Relaxed structures from a DFT study of N on C's site at the Si core of the basal 90° Shockley partial in SiC (P63mc)

They can include metastable forms and reference structures, such as a clean host or a free molecule. Learned potentials proposed many of the starting structures, and made any amorphous part.

The defect in the dipole's cell (C447NSi448, charge +2, net moment 1 μB), relaxed in r2SCAN:
896
Lattice="19.5527 -20.1928 -1.5565 17.7566 20.1928 1.5522 0 0 12.3107" pbc="T T T"
Si 8.975 -2.385 -0.185
C 8.89 -5.503 -0.063
C 17.562 -17.965 -0.013
Si 19.367 -17.34 -0.008
C 19.449 -15.449 -0.009
Si 15.942 -14.789 -0.008
Si 21.243 -14.823 -0.011
C 15.969 -12.905 -0.01
C 21.281 -12.921 -0.013
Si 14.208 -12.27 -0.01
Si 19.512 -12.286 -0.011
Si 24.853 -12.311 -0.02
C 14.204 -10.402 -0.012
C 19.52 -10.396 -0.011
C 24.865 -10.398 -0.014
Si 12.429 -9.786 -0.014
Si 17.743 -9.764 -0.011
Si 23.084 -9.757 -0.012
Si 28.433 -9.765 -0.016
C 12.412 -7.916 -0.019
C 17.72 -7.873 -0.011
C 23.076 -7.845 -0.01
C 28.442 -7.831 -0.01
Si 8.883 -7.35 -0.035
Si 14.171 -7.28 -0.012
Si 19.49 -7.241 -0.01
Si 24.857 -7.203 -0.009
Si 30.234 -7.211 -0.017
C 14.13 -5.405 -0.009
C 19.437 -5.351 -0.009
C 24.829 -5.286 -0.005
C 30.259 -5.287 -0.021
Si 10.644 -4.885 -0.02
Si 5.409 -4.811 -0.021
Si 15.874 -4.747 -0.007
Si 21.201 -4.708 -0.01
Si 32.08 -4.693 -0.011
Si 26.616 -4.627 0.028
C 10.653 -3.055 -0.009
C 5.489 -2.925 -0.018
C 15.775 -2.857 -0.001
C 21.089 -2.811 -0.013
C 32.157 -2.777 -0.016
Si 13.989 -2.253 0.002
Si 3.79 -2.238 0.012
Si 19.265 -2.198 -0.007
Si 24.639 -2.123 0.01
Si 30.373 -2.113 -0.033
C 13.787 -0.366 0.026
C 19.061 -0.312 -0.004
C 36 -0.304 0.002
C 26.564 -2.684 0.086
C 4.052 -0.345 0.072
Si 5.933 0.244 0.123
Si 11.991 0.229 0.07
Si 27.167 0.534 0.349
Si 9.406 0.205 1.201
C 8.072 -3.027 1.362
Si 25.071 0.538 1.402
C 8.967 2.096 1.413
C 20.223 -17.98 1.534
C 22.116 -15.466 1.53
C 16.802 -15.432 1.529
Si 23.92 -14.851 1.522
Si 18.586 -14.805 1.529
C 13.325 -12.884 1.529
C 18.621 -12.912 1.527
C 23.952 -12.939 1.521
Si 16.858 -12.278 1.528
Si 22.178 -12.295 1.525
C 11.549 -10.412 1.525
C 16.859 -10.398 1.527
C 22.19 -10.395 1.527
C 27.539 -10.409 1.522
Si 9.772 -9.804 1.523
Si 15.085 -9.773 1.527
Si 20.409 -9.762 1.528
Si 25.76 -9.758 1.524
C 9.765 -7.942 1.511
C 15.063 -7.893 1.525
C 20.391 -7.862 1.529
C 25.762 -7.832 1.529
Si 11.529 -7.322 1.525
Si 16.824 -7.255 1.528
Si 22.167 -7.227 1.529
Si 27.548 -7.194 1.533
C 6.257 -5.455 1.516
C 11.509 -5.463 1.529
C 16.773 -5.371 1.531
C 22.12 -5.33 1.53
C 27.557 -5.267 1.545
Si 8.03 -4.875 1.457
Si 13.242 -4.785 1.529
Si 18.527 -4.726 1.531
Si 23.891 -4.68 1.532
Si 29.383 -4.665 1.531
C 2.886 -2.87 1.542
C 13.168 -2.896 1.541
C 18.415 -2.833 1.533
C 23.779 -2.781 1.535
C 29.452 -2.756 1.53
Si 6.373 -2.357 1.526
Si 11.396 -2.31 1.525
Si 16.61 -2.216 1.54
Si 21.937 -2.177 1.531
Si 33.111 -2.18 1.531
C 21.701 -0.293 1.529
C 33.332 -0.279 1.513
Si 19.894 0.329 1.539
Si 35.157 0.338 1.532
Si 29.919 0.398 1.512
C 14.384 2.178 1.549
C 19.729 2.221 1.54
C 30.086 2.287 1.542
C 24.921 2.387 1.543
Si 5.182 2.797 1.545
Si 10.753 2.757 1.515
Si 16.154 2.822 1.545
Si 21.468 2.868 1.537
Si 31.862 2.905 1.547
C 5.246 4.697 1.536
C 10.688 4.66 1.53
C 16.069 4.713 1.541
C 21.398 4.75 1.543
C 31.92 4.781 1.544
Si 7.056 5.307 1.508
Si 12.47 5.315 1.539
Si 17.837 5.356 1.541
Si 23.144 5.408 1.549
Si 28.425 5.459 1.548
C 7.076 7.23 1.526
C 12.444 7.227 1.54
C 17.799 7.251 1.542
C 23.12 7.284 1.546
C 28.429 7.316 1.539
Si 10.655 7.852 1.537
Si 16.012 7.87 1.542
Si 21.34 7.89 1.543
Si 26.65 7.92 1.547
C 10.658 9.773 1.541
C 16.007 9.766 1.544
C 21.329 9.766 1.542
C 26.645 9.776 1.538
Si 14.229 10.401 1.544
Si 19.557 10.397 1.543
Si 24.867 10.386 1.539
C 14.251 12.311 1.547
C 19.572 12.288 1.545
C 24.867 12.251 1.535
Si 16.041 12.928 1.547
Si 21.347 12.9 1.542
C 21.389 14.781 1.543
Si 27.655 -2.112 1.597
C 11.156 -0.421 1.592
C 1.34 -0.317 1.554
C 16.395 -0.331 1.557
Si 3.152 0.303 1.569
Si 14.571 0.285 1.582
C 3.349 2.194 1.552
Si 26.662 3.001 1.585
C 26.669 4.846 1.567
C 16.094 14.825 1.55
Si 17.893 15.449 1.55
C 18.001 17.347 1.557
Si 16.255 17.991 1.555
C 28.162 -0.244 1.706
C 6.744 -0.522 1.758
C 8.277 -0.526 2.471
Si 8.808 -2.356 2.905
Si 8.882 -7.337 3.045
C 8.879 -5.479 3.019
Si 10.618 -4.829 3.049
Si 24.684 -2.127 3.043
C 24.428 -0.237 3
C 30.765 -0.25 3.031
Si 22.553 0.363 3.048
Si 7.942 2.719 2.971
C 7.953 4.642 3.026
C 17.566 -17.964 3.068
Si 19.366 -17.339 3.071
C 19.448 -15.448 3.068
Si 15.951 -14.779 3.069
Si 21.242 -14.821 3.067
C 15.974 -12.899 3.068
C 21.28 -12.92 3.065
Si 14.21 -12.272 3.069
Si 19.512 -12.286 3.067
Si 24.855 -12.313 3.058
C 14.206 -10.404 3.066
C 19.519 -10.396 3.067
C 24.866 -10.4 3.063
Si 12.432 -9.792 3.064
Si 17.742 -9.765 3.067
Si 23.084 -9.758 3.065
Si 28.433 -9.764 3.064
C 12.418 -7.927 3.059
C 17.72 -7.874 3.067
C 23.076 -7.845 3.067
C 28.441 -7.831 3.073
Si 14.173 -7.281 3.063
Si 19.489 -7.242 3.068
Si 24.858 -7.204 3.067
Si 30.234 -7.212 3.075
C 14.133 -5.406 3.064
C 19.436 -5.352 3.07
C 24.833 -5.289 3.068
C 30.261 -5.289 3.083
Si 5.409 -4.817 3.065
Si 15.874 -4.745 3.07
Si 21.199 -4.71 3.069
Si 32.086 -4.702 3.075
Si 26.621 -4.63 3.074
C 5.495 -2.94 3.073
C 10.575 -2.936 3.056
C 15.772 -2.853 3.077
C 21.083 -2.816 3.069
C 32.173 -2.796 3.081
C 26.578 -2.687 3.076
Si 3.785 -2.248 3.081
Si 13.979 -2.247 3.084
Si 19.263 -2.2 3.073
Si 30.399 -2.136 3.075
C 13.701 -0.365 3.139
C 3.97 -0.349 3.111
C 19.052 -0.315 3.072
C 35.992 -0.301 3.078
Si 5.766 0.241 3.147
Si 0.504 0.322 3.095
Si 17.248 0.312 3.085
Si 32.556 0.373 3.067
C 6.066 2.131 3.068
C 11.663 2.12 3.086
C 17.074 2.205 3.081
C 22.363 2.248 3.077
C 32.698 2.258 3.081
C 27.526 2.375 3.138
Si 2.486 2.831 3.093
Si 13.454 2.783 3.089
Si 18.826 2.845 3.077
Si 24.072 2.937 3.095
Si 34.485 2.876 3.08
Si 29.276 3.002 3.086
C 13.378 4.681 3.08
C 18.743 4.731 3.08
C 24.035 4.802 3.098
C 29.3 4.844 3.083
Si 9.759 5.278 3.064
Si 15.157 5.335 3.081
Si 20.499 5.376 3.081
Si 25.781 5.45 3.105
Si 31.071 5.442 3.084
C 9.758 7.208 3.075
C 15.122 7.239 3.081
C 20.465 7.263 3.082
C 25.773 7.31 3.089
Si 7.978 7.861 3.069
Si 13.333 7.859 3.081
Si 18.682 7.879 3.081
Si 23.993 7.907 3.084
Si 29.312 7.923 3.082
C 13.332 9.768 3.083
C 18.673 9.766 3.082
C 23.985 9.77 3.079
Si 11.553 10.416 3.081
Si 16.898 10.399 3.082
Si 22.21 10.392 3.08
C 11.568 12.344 3.084
C 16.918 12.298 3.085
C 22.217 12.271 3.08
Si 13.366 12.948 3.084
Si 18.7 12.918 3.084
Si 23.99 12.87 3.073
C 18.753 14.809 3.087
C 13.409 14.855 3.086
Si 20.54 15.428 3.085
Si 15.222 15.465 3.088
C 15.32 17.369 3.09
Si 18.911 17.979 3.096
Si 11.821 0.22 3.187
Si 27.814 0.573 3.365
Si 8.34 0.214 4.293
C 8.057 -3.006 4.495
Si 30.019 0.541 4.528
C 8.795 2.082 4.503
C 20.222 -17.978 4.61
Si 22.036 -17.358 4.612
C 22.115 -15.464 4.604
C 16.801 -15.434 4.607
Si 18.586 -14.806 4.608
Si 23.919 -14.849 4.597
C 13.323 -12.889 4.608
C 18.621 -12.913 4.606
C 23.952 -12.938 4.597
Si 16.858 -12.278 4.607
Si 22.178 -12.295 4.603
C 11.549 -10.411 4.604
C 16.859 -10.397 4.606
C 22.19 -10.394 4.604
C 27.538 -10.41 4.599
Si 9.773 -9.805 4.598
Si 15.085 -9.771 4.605
Si 20.409 -9.761 4.605
Si 25.76 -9.757 4.603
C 9.766 -7.945 4.584
C 15.062 -7.89 4.604
C 20.393 -7.86 4.606
C 25.76 -7.831 4.607
Si 11.528 -7.32 4.589
Si 16.824 -7.255 4.606
Si 22.17 -7.225 4.606
Si 27.543 -7.186 4.612
C 6.257 -5.462 4.597
C 11.508 -5.458 4.582
C 16.772 -5.371 4.608
C 22.127 -5.325 4.607
C 27.535 -5.245 4.624
Si 8.021 -4.866 4.556
Si 13.248 -4.796 4.603
Si 18.526 -4.726 4.609
Si 23.903 -4.673 4.605
Si 29.339 -4.621 4.611
C 2.889 -2.865 4.622
C 13.182 -2.917 4.612
C 18.413 -2.834 4.611
C 23.815 -2.766 4.597
C 29.34 -2.64 4.61
Si 11.415 -2.363 4.625
Si 6.377 -2.298 4.609
Si 16.611 -2.217 4.616
Si 21.95 -2.176 4.601
Si 33.126 -2.181 4.612
C 1.354 -0.317 4.642
C 16.409 -0.331 4.623
C 21.705 -0.293 4.579
C 33.348 -0.282 4.611
Si 14.596 0.288 4.639
Si 19.894 0.329 4.601
Si 35.16 0.338 4.619
Si 25.126 0.403 4.589
C 3.362 2.189 4.636
C 14.4 2.181 4.622
C 19.727 2.22 4.615
C 24.966 2.289 4.628
C 30.122 2.377 4.627
Si 10.684 2.684 4.598
Si 5.201 2.782 4.628
Si 16.162 2.825 4.62
Si 21.464 2.868 4.615
Si 31.892 2.941 4.623
C 10.655 4.62 4.61
C 5.253 4.687 4.616
C 16.074 4.714 4.619
C 21.397 4.751 4.619
C 26.667 4.833 4.646
C 31.934 4.804 4.621
Si 7.063 5.293 4.588
Si 12.452 5.295 4.616
Si 17.84 5.357 4.619
Si 23.14 5.42 4.626
Si 28.425 5.454 4.633
C 7.079 7.222 4.604
C 12.436 7.216 4.617
C 17.8 7.252 4.62
C 23.117 7.29 4.623
C 28.428 7.314 4.623
Si 10.652 7.852 4.614
Si 16.013 7.87 4.619
Si 21.338 7.893 4.621
Si 26.651 7.919 4.625
C 10.657 9.773 4.618
C 16.007 9.766 4.621
C 21.328 9.767 4.619
C 26.644 9.775 4.615
Si 14.23 10.403 4.62
Si 19.557 10.397 4.621
Si 24.868 10.388 4.617
C 14.25 12.313 4.623
C 19.571 12.287 4.622
C 24.867 12.255 4.612
Si 16.041 12.929 4.623
Si 21.347 12.899 4.62
C 16.094 14.827 4.626
C 21.388 14.779 4.622
Si 17.892 15.45 4.627
C 17.999 17.351 4.633
Si 16.252 17.993 4.631
Si 27.402 -2.085 4.667
C 6.593 -0.402 4.688
Si 3.179 0.298 4.668
Si 26.668 2.981 4.678
C 11.025 -0.534 4.836
C 26.956 -0.226 4.78
C 9.483 -0.554 5.512
Si 8.974 -2.385 5.97
C 17.567 -17.966 6.147
Si 19.369 -17.34 6.15
C 19.45 -15.449 6.147
Si 15.943 -14.789 6.144
Si 21.244 -14.823 6.145
C 15.969 -12.904 6.145
C 21.281 -12.921 6.143
Si 14.208 -12.269 6.143
Si 19.513 -12.286 6.144
Si 24.853 -12.311 6.136
C 14.204 -10.401 6.143
C 19.52 -10.396 6.144
C 24.865 -10.398 6.141
Si 12.429 -9.786 6.141
Si 17.743 -9.764 6.145
Si 23.084 -9.757 6.143
Si 28.433 -9.765 6.139
C 12.412 -7.916 6.136
C 17.72 -7.873 6.145
C 23.076 -7.844 6.145
C 28.442 -7.832 6.146
Si 8.883 -7.35 6.12
Si 14.171 -7.28 6.143
Si 19.49 -7.241 6.145
Si 24.858 -7.202 6.146
Si 30.235 -7.212 6.139
C 8.89 -5.503 6.092
C 14.13 -5.405 6.146
C 19.437 -5.351 6.147
C 30.26 -5.289 6.137
Si 10.644 -4.885 6.136
Si 5.409 -4.811 6.134
Si 15.874 -4.747 6.148
Si 21.201 -4.708 6.145
Si 32.083 -4.697 6.146
C 10.653 -3.055 6.146
C 5.489 -2.925 6.137
C 21.089 -2.811 6.142
C 32.162 -2.784 6.142
Si 19.265 -2.199 6.148
Si 30.378 -2.128 6.133
C 24.265 -0.26 6.095
C 30.642 -0.225 6.1
Si 22.499 0.355 6.123
Si 32.514 0.374 6.137
C 11.69 2.122 6.141
C 22.355 2.246 6.15
Si 7.953 2.723 6.09
C 7.957 4.645 6.125
Si 9.759 5.282 6.144
Si 7.978 7.861 6.146
C 24.831 -5.285 6.151
Si 26.619 -4.624 6.184
C 15.775 -2.857 6.155
C 26.573 -2.678 6.24
Si 13.988 -2.253 6.158
Si 3.79 -2.238 6.167
Si 24.648 -2.125 6.163
C 13.786 -0.366 6.182
C 4.052 -0.345 6.227
C 19.061 -0.313 6.15
C 36.003 -0.303 6.152
Si 11.991 0.229 6.226
Si 0.499 0.323 6.169
Si 17.242 0.312 6.164
C 6.097 2.141 6.184
C 17.072 2.204 6.161
C 32.691 2.257 6.16
C 27.518 2.358 6.23
Si 13.466 2.795 6.152
Si 18.826 2.842 6.157
Si 24.068 2.939 6.155
Si 34.484 2.873 6.161
Si 29.262 2.959 6.189
C 13.383 4.688 6.155
C 18.743 4.729 6.158
C 24.033 4.803 6.158
C 29.296 4.82 6.172
Si 15.16 5.338 6.156
Si 20.5 5.375 6.159
Si 25.781 5.449 6.179
Si 31.065 5.433 6.162
C 9.758 7.211 6.152
C 15.124 7.24 6.157
C 20.465 7.262 6.159
C 25.772 7.31 6.166
Si 13.334 7.858 6.155
Si 18.682 7.879 6.159
Si 23.993 7.907 6.162
Si 29.312 7.924 6.16
C 13.334 9.766 6.158
C 18.672 9.766 6.16
C 23.985 9.77 6.157
Si 11.555 10.411 6.158
Si 16.898 10.399 6.16
Si 22.21 10.392 6.158
C 11.574 12.333 6.163
C 16.918 12.299 6.162
C 22.217 12.27 6.158
Si 13.369 12.945 6.164
Si 18.7 12.918 6.162
Si 23.991 12.867 6.153
C 13.416 14.85 6.167
C 18.752 14.81 6.164
Si 20.54 15.43 6.163
Si 15.225 15.463 6.167
C 15.329 17.366 6.171
Si 18.913 17.979 6.176
Si 5.933 0.244 6.279
Si 27.182 0.547 6.535
Si 9.406 0.205 7.357
C 8.071 -3.027 7.517
Si 8.029 -4.875 7.612
Si 25.078 0.534 7.564
C 8.967 2.096 7.568
C 20.226 -17.98 7.69
C 22.117 -15.466 7.685
C 16.801 -15.433 7.684
Si 23.92 -14.851 7.677
Si 18.586 -14.805 7.684
C 13.325 -12.883 7.684
C 18.62 -12.913 7.683
C 23.952 -12.939 7.677
Si 16.857 -12.279 7.682
Si 22.179 -12.295 7.681
C 11.549 -10.41 7.682
C 16.859 -10.399 7.683
C 22.19 -10.394 7.682
C 27.539 -10.409 7.678
Si 9.772 -9.803 7.678
Si 15.085 -9.773 7.682
Si 20.409 -9.761 7.683
Si 25.76 -9.757 7.68
C 9.765 -7.942 7.666
C 15.063 -7.893 7.681
C 20.391 -7.862 7.684
C 25.762 -7.832 7.684
Si 11.529 -7.322 7.681
Si 16.824 -7.255 7.684
Si 22.167 -7.227 7.684
Si 27.548 -7.193 7.689
C 6.256 -5.455 7.671
C 11.509 -5.463 7.684
C 16.773 -5.371 7.686
C 22.12 -5.33 7.685
C 27.557 -5.266 7.701
Si 13.242 -4.785 7.684
Si 18.527 -4.726 7.686
Si 23.892 -4.68 7.687
Si 29.383 -4.662 7.69
C 2.887 -2.87 7.697
C 13.168 -2.896 7.696
C 18.415 -2.833 7.688
C 23.781 -2.781 7.686
C 29.454 -2.755 7.693
Si 6.372 -2.357 7.681
Si 11.396 -2.31 7.681
Si 16.61 -2.216 7.695
Si 21.939 -2.178 7.684
Si 33.119 -2.181 7.686
C 11.156 -0.42 7.747
C 1.341 -0.317 7.708
C 16.395 -0.331 7.712
C 21.707 -0.293 7.678
C 33.357 -0.282 7.665
Si 3.152 0.303 7.724
Si 14.571 0.285 7.737
Si 19.897 0.329 7.691
Si 35.166 0.336 7.685
Si 29.929 0.395 7.693
C 3.349 2.194 7.707
C 14.384 2.178 7.704
C 19.73 2.22 7.694
C 30.087 2.288 7.733
C 24.921 2.383 7.709
Si 5.182 2.797 7.7
Si 10.753 2.757 7.67
Si 16.154 2.822 7.699
Si 21.469 2.868 7.693
Si 31.863 2.905 7.7
C 5.247 4.697 7.691
C 10.688 4.66 7.686
C 16.069 4.713 7.696
C 21.399 4.75 7.698
C 26.668 4.849 7.73
C 31.921 4.781 7.7
Si 7.056 5.307 7.664
Si 12.47 5.315 7.694
Si 17.837 5.356 7.696
Si 23.144 5.408 7.704
Si 28.425 5.461 7.705
C 7.076 7.23 7.682
C 12.444 7.227 7.695
C 17.799 7.251 7.697
C 23.12 7.283 7.701
C 28.429 7.318 7.702
Si 10.655 7.852 7.693
Si 16.012 7.87 7.697
Si 21.34 7.89 7.698
Si 26.65 7.92 7.703
C 10.658 9.773 7.697
C 16.007 9.766 7.699
C 21.329 9.766 7.697
C 26.645 9.776 7.693
Si 14.229 10.401 7.699
Si 19.557 10.397 7.698
Si 24.867 10.386 7.695
C 14.251 12.31 7.702
C 19.572 12.288 7.7
C 24.866 12.251 7.69
Si 16.041 12.928 7.702
Si 21.347 12.9 7.697
C 16.094 14.825 7.705
C 21.389 14.781 7.698
Si 17.893 15.449 7.705
C 18.002 17.347 7.712
Si 16.256 17.992 7.709
Si 27.658 -2.101 7.763
Si 26.661 3.004 7.756
C 6.744 -0.522 7.914
C 28.162 -0.233 7.899
C 8.276 -0.526 8.627
Si 8.808 -2.356 9.061
Si 7.942 2.719 9.127
C 17.567 -17.965 9.224
Si 19.368 -17.339 9.226
C 19.448 -15.448 9.224
Si 15.951 -14.782 9.223
Si 21.242 -14.821 9.222
C 15.971 -12.902 9.223
C 21.28 -12.92 9.22
Si 14.209 -12.27 9.224
Si 19.512 -12.286 9.222
Si 24.855 -12.313 9.213
C 14.206 -10.404 9.222
C 19.519 -10.396 9.222
C 24.866 -10.399 9.219
Si 12.432 -9.79 9.22
Si 17.742 -9.765 9.222
Si 23.084 -9.758 9.221
Si 28.433 -9.764 9.219
C 12.418 -7.926 9.215
C 17.72 -7.874 9.223
C 23.076 -7.845 9.223
C 28.442 -7.83 9.228
Si 8.882 -7.337 9.2
Si 14.173 -7.281 9.218
Si 19.489 -7.242 9.223
Si 24.858 -7.203 9.223
Si 30.235 -7.211 9.231
C 8.879 -5.479 9.175
C 14.134 -5.406 9.219
C 19.436 -5.352 9.225
C 24.832 -5.289 9.223
C 30.262 -5.287 9.24
Si 5.409 -4.817 9.22
Si 10.618 -4.829 9.204
Si 15.874 -4.745 9.225
Si 21.199 -4.71 9.224
Si 32.087 -4.701 9.231
Si 26.619 -4.628 9.229
C 5.495 -2.94 9.228
C 10.575 -2.936 9.211
C 15.772 -2.853 9.232
C 21.084 -2.815 9.223
C 32.179 -2.797 9.237
C 26.572 -2.689 9.23
Si 3.785 -2.248 9.237
Si 13.98 -2.246 9.24
Si 19.263 -2.2 9.227
Si 24.68 -2.126 9.197
Si 30.411 -2.12 9.232
C 19.054 -0.315 9.225
C 35.998 -0.303 9.234
C 24.416 -0.239 9.152
C 30.819 -0.232 9.188
Si 17.249 0.312 9.239
Si 22.552 0.361 9.201
Si 32.573 0.355 9.217
C 6.066 2.131 9.223
C 11.663 2.12 9.241
C 17.074 2.205 9.236
C 22.358 2.247 9.234
C 32.686 2.253 9.243
Si 2.487 2.831 9.249
Si 13.454 2.783 9.244
Si 18.825 2.844 9.232
Si 34.486 2.875 9.238
Si 29.268 3.009 9.233
C 7.953 4.642 9.181
C 13.378 4.681 9.235
C 18.743 4.73 9.234
Si 9.759 5.278 9.22
Si 15.157 5.335 9.237
Si 20.499 5.376 9.236
Si 31.075 5.446 9.233
C 9.758 7.208 9.23
C 15.123 7.239 9.236
C 20.464 7.263 9.237
C 25.77 7.313 9.246
Si 7.978 7.861 9.224
Si 13.333 7.859 9.236
Si 18.682 7.879 9.236
Si 23.991 7.909 9.24
Si 29.311 7.926 9.238
C 13.332 9.768 9.238
C 18.672 9.766 9.237
C 23.984 9.771 9.234
Si 11.553 10.416 9.237
Si 16.898 10.399 9.238
Si 22.21 10.393 9.236
C 11.568 12.343 9.241
C 16.918 12.298 9.24
C 22.217 12.271 9.235
Si 13.367 12.948 9.24
Si 18.7 12.918 9.239
Si 23.99 12.87 9.229
C 18.753 14.808 9.242
C 13.411 14.853 9.242
Si 20.54 15.428 9.24
Si 15.224 15.464 9.244
C 15.326 17.366 9.246
C 13.701 -0.365 9.294
C 3.969 -0.349 9.267
Si 5.766 0.241 9.302
Si 11.821 0.22 9.342
Si 0.506 0.321 9.251
C 27.542 2.386 9.315
Si 24.067 2.934 9.255
C 24.032 4.801 9.254
C 29.309 4.838 9.252
Si 25.777 5.454 9.261
Si 18.912 17.978 9.251
Si 27.867 0.573 9.599
Si 8.339 0.214 10.448
Si 29.958 0.528 10.63
C 9.766 -7.944 10.739
Si 11.528 -7.319 10.744
C 11.508 -5.457 10.737
Si 8.021 -4.866 10.711
C 8.057 -3.006 10.651
C 21.701 -0.294 10.733
Si 25.113 0.387 10.749
C 8.795 2.082 10.658
Si 7.063 5.293 10.743
C 20.223 -17.978 10.765
Si 22.037 -17.359 10.767
C 22.115 -15.464 10.76
C 16.798 -15.435 10.762
Si 18.585 -14.807 10.763
Si 23.919 -14.849 10.752
C 13.322 -12.891 10.762
C 18.62 -12.913 10.761
C 23.952 -12.938 10.752
Si 16.857 -12.279 10.763
Si 22.178 -12.295 10.758
C 11.55 -10.41 10.758
C 16.858 -10.399 10.761
C 22.19 -10.394 10.76
C 27.538 -10.41 10.755
Si 9.773 -9.804 10.753
Si 15.085 -9.771 10.76
Si 20.409 -9.761 10.761
Si 25.76 -9.757 10.758
C 15.062 -7.89 10.759
C 20.393 -7.86 10.762
C 25.76 -7.83 10.762
Si 16.824 -7.254 10.761
Si 22.169 -7.225 10.762
Si 27.543 -7.185 10.767
C 6.257 -5.462 10.753
C 16.772 -5.371 10.764
C 22.126 -5.325 10.762
C 27.534 -5.243 10.779
Si 13.248 -4.796 10.758
Si 18.526 -4.726 10.764
Si 23.902 -4.673 10.76
Si 29.337 -4.614 10.764
C 2.889 -2.865 10.778
C 13.183 -2.917 10.768
C 18.414 -2.833 10.766
C 23.812 -2.766 10.752
C 29.334 -2.625 10.761
Si 11.415 -2.363 10.781
Si 6.376 -2.298 10.764
Si 16.611 -2.216 10.771
Si 21.948 -2.175 10.756
Si 33.131 -2.18 10.767
Si 27.378 -2.074 10.823
C 6.593 -0.402 10.844
C 1.354 -0.317 10.8
C 16.41 -0.331 10.777
C 33.362 -0.283 10.768
Si 3.179 0.298 10.824
Si 14.596 0.288 10.795
Si 19.892 0.329 10.756
Si 35.164 0.335 10.776
C 3.363 2.189 10.791
C 14.4 2.181 10.777
C 19.723 2.22 10.77
C 24.962 2.285 10.784
N 30.144 2.396 10.774
Si 10.684 2.684 10.754
Si 5.202 2.782 10.784
Si 16.162 2.825 10.775
Si 21.46 2.868 10.77
Si 31.905 2.946 10.773
Si 26.658 2.987 10.826
C 10.655 4.62 10.765
C 5.254 4.687 10.771
C 16.074 4.714 10.774
C 21.395 4.751 10.775
C 26.662 4.838 10.803
C 31.924 4.795 10.775
Si 12.452 5.295 10.771
Si 17.84 5.357 10.774
Si 23.137 5.421 10.78
Si 28.419 5.458 10.786
C 7.079 7.222 10.759
C 12.436 7.216 10.773
C 17.8 7.252 10.775
C 23.116 7.291 10.778
C 28.427 7.315 10.779
Si 10.652 7.852 10.769
Si 16.014 7.87 10.775
Si 21.337 7.893 10.776
Si 26.649 7.921 10.781
C 10.657 9.773 10.774
C 16.007 9.766 10.776
C 21.328 9.768 10.775
C 26.644 9.776 10.771
Si 14.23 10.403 10.776
Si 19.556 10.397 10.776
Si 24.867 10.388 10.772
C 14.251 12.313 10.779
C 19.571 12.287 10.778
C 24.867 12.256 10.767
Si 16.041 12.929 10.779
Si 21.346 12.899 10.775
C 16.095 14.826 10.782
C 21.388 14.78 10.777
Si 17.893 15.45 10.782
C 18.002 17.349 10.789
Si 16.255 17.991 10.787
C 26.895 -0.234 10.943
C 11.025 -0.534 10.991
C 9.483 -0.554 11.668
C 30.64 -0.193 12.227
Si 7.953 2.723 12.246
C 24.243 -0.262 12.256
Si 0.498 0.323 12.327
Si 17.242 0.312 12.32
Si 22.489 0.352 12.283
Si 32.502 0.368 12.279
C 6.097 2.141 12.339
C 11.69 2.122 12.297
C 17.071 2.204 12.317
C 22.35 2.246 12.305
C 32.671 2.256 12.304
Si 13.466 2.795 12.308
Si 18.825 2.842 12.313
Si 24.061 2.939 12.304
Si 34.48 2.873 12.311
Si 29.26 2.962 12.347
C 7.957 4.645 12.281
C 13.383 4.688 12.31
C 18.743 4.729 12.314
C 24.029 4.803 12.312
C 29.302 4.807 12.31
Si 9.759 5.282 12.299
Si 15.16 5.338 12.311
Si 20.499 5.375 12.314
Si 31.068 5.434 12.32
Si 25.776 5.451 12.333
C 9.758 7.211 12.307
C 15.124 7.24 12.313
C 20.464 7.262 12.315
C 25.77 7.311 12.322
Si 7.978 7.861 12.301
Si 13.334 7.858 12.311
Si 18.682 7.879 12.315
Si 23.991 7.908 12.317
Si 29.311 7.927 12.314
C 13.334 9.766 12.313
C 18.672 9.766 12.315
C 23.984 9.771 12.312
Si 11.556 10.411 12.314
Si 16.898 10.399 12.316
Si 22.21 10.392 12.313
C 11.574 12.333 12.318
C 16.918 12.299 12.318
C 22.217 12.271 12.313
Si 13.369 12.946 12.32
Si 18.7 12.918 12.317
Si 23.991 12.868 12.308
C 18.753 14.81 12.32
C 13.416 14.851 12.324
Si 20.54 15.43 12.319
Si 15.226 15.463 12.322
C 15.332 17.364 12.327
Si 18.913 17.979 12.332
C 27.533 2.348 12.36
